Relaxed crystal structures

ScMgSn2 (P4/mmm), relaxed in r2SCAN:
{"group": "P4/mmm", "cell": {"a": 4.644, "c": 4.206}, "sites": [["Sc", "1a", 0, 0, 0], ["Mg", "1c", 0.5, 0.5, 0], ["Sn", "2e", 0, 0.5, 0.5]]}

ScAlSn (Cmcm), relaxed in r2SCAN:
{"group": "Cmcm", "cell": {"a": 4.176, "b": 14.658, "c": 4.075}, "sites": [["Sc", "4c", 0, 0.0929, 0.25], ["Al", "4c", 0, 0.7467, 0.25], ["Sn", "4c", 0, 0.4203, 0.25]]}

ScZnSn (P63/mmc), relaxed in r2SCAN:
{"group": "P6_3/mmc", "cell": {"a": 4.361, "c": 14.998}, "sites": [["Sc", "2a", 0, 0, 0], ["Sc", "2b", 0, 0, 0.25], ["Zn", "4f", "1/3", "2/3", 0.1633], ["Sn", "4f", "1/3", "2/3", 0.6101]]}
